Relaxed point defects in Ni4GeSi3 (P21/m)

Each is one defect in a periodic cell, named by the atoms that it adds and removes. Nearby atoms may have rearranged, and its site needn't be the most stable one. Unless it was free, the lattice is the bulk crystal's, which may come from another functional.

One interstitial O atom (Ge12Ni48OSi36), relaxed in r2SCAN with the lattice free:
97
Lattice="5.1693 0 11.3665 15.5758 0 11.3715 5.1354 10.0515 22.7305" pbc="T T T"
Si 3.557 0.835 5.232
Si 1.67 2.491 6.118
Ni 5.287 0.876 6.708
Ni 7.778 0.844 7.412
Ge 4.225 2.495 8.055
Si 6.148 0.838 9.008
Ni 5.164 2.519 10.307
Si 8.697 0.857 10.918
Si 3.494 4.164 10.915
Si 6.846 2.514 11.828
Ni 5.222 0.844 12.428
Ni 10.402 0.863 12.425
Ni 5.199 4.158 12.423
Ni 7.839 0.842 13.092
Ni 13.051 0.848 13.119
Si 9.429 2.513 13.733
Ge 11.337 0.849 14.676
Ge 16.538 0.842 14.679
Ge 6.133 4.172 14.673
Ni 7.798 2.507 15.309
Ni 13.001 2.515 15.312
Ni 10.313 2.516 16.002
Ni 5.118 5.845 15.977
Si 13.915 0.843 16.603
Si 8.712 4.178 16.601
Si 12.042 2.531 17.487
Si 6.811 5.86 17.485
Ni 15.631 0.861 18.09
Ni 10.428 4.161 18.088
Ni 5.228 7.537 18.087
Ni 18.146 0.804 18.78
Ni 7.745 4.178 18.776
Ni 12.942 4.217 18.777
Ge 14.597 2.526 19.424
Ge 9.388 5.81 19.39
Si 16.536 0.834 20.384
Si 11.333 4.187 20.381
Si 16.52 4.183 20.377
Si 6.114 7.537 20.356
Ni 12.894 2.501 21.002
Ni 18.097 2.521 21.004
Ni 7.689 5.862 21.009
Ni 12.985 5.724 21.146
Ni 15.537 2.502 21.676
Ni 10.283 5.788 21.711
Ni 5.133 9.19 21.662
Si 19.119 0.898 22.317
Si 13.916 4.123 22.314
Si 8.672 7.537 22.287
Si 17.218 2.507 23.197
Si 11.998 5.835 23.226
Si 6.81 9.213 23.196
Ni 15.594 4.178 23.797
Ni 10.386 7.537 23.768
Ni 13.017 4.173 24.483
Ni 18.212 4.179 24.461
Ni 7.814 7.537 24.462
Ni 13.007 7.537 24.47
Si 19.801 2.509 25.102
Si 9.403 5.851 25.052
Si 14.596 5.856 25.086
Si 9.403 9.222 25.052
Ge 16.504 4.179 26.043
Ge 11.302 7.537 26.042
Ni 18.182 5.83 26.63
Ni 7.776 9.243 26.625
Ni 12.961 5.855 26.675
Ni 10.288 9.228 27.343
Ni 20.686 2.506 27.371
Ni 15.461 5.851 27.355
Si 19.099 4.186 27.968
Si 13.879 7.537 27.96
Si 17.186 5.832 28.799
Si 11.98 9.213 28.851
Ni 20.829 4.146 29.443
Ni 15.593 7.537 29.452
Ni 18.203 7.537 29.842
Ni 12.908 7.537 30.139
Ge 19.797 5.81 30.756
Ge 9.391 9.263 30.751
Ge 14.557 9.263 30.756
O 17.703 7.537 31.721
Si 16.068 7.537 31.8
Ni 12.859 9.211 32.376
Ni 18.154 9.349 32.512
Ni 20.708 5.883 33.034
Ni 15.453 9.285 33.078
Si 19.117 7.537 33.716
Si 22.386 5.86 34.567
Si 17.167 9.238 34.593
Ni 20.783 7.537 35.189
Si 19.765 9.217 36.452
Ge 21.687 7.537 37.433
Ni 18.131 9.218 38.041
Ni 20.631 9.222 38.721
Si 24.304 7.537 39.216
Si 22.355 9.241 40.165
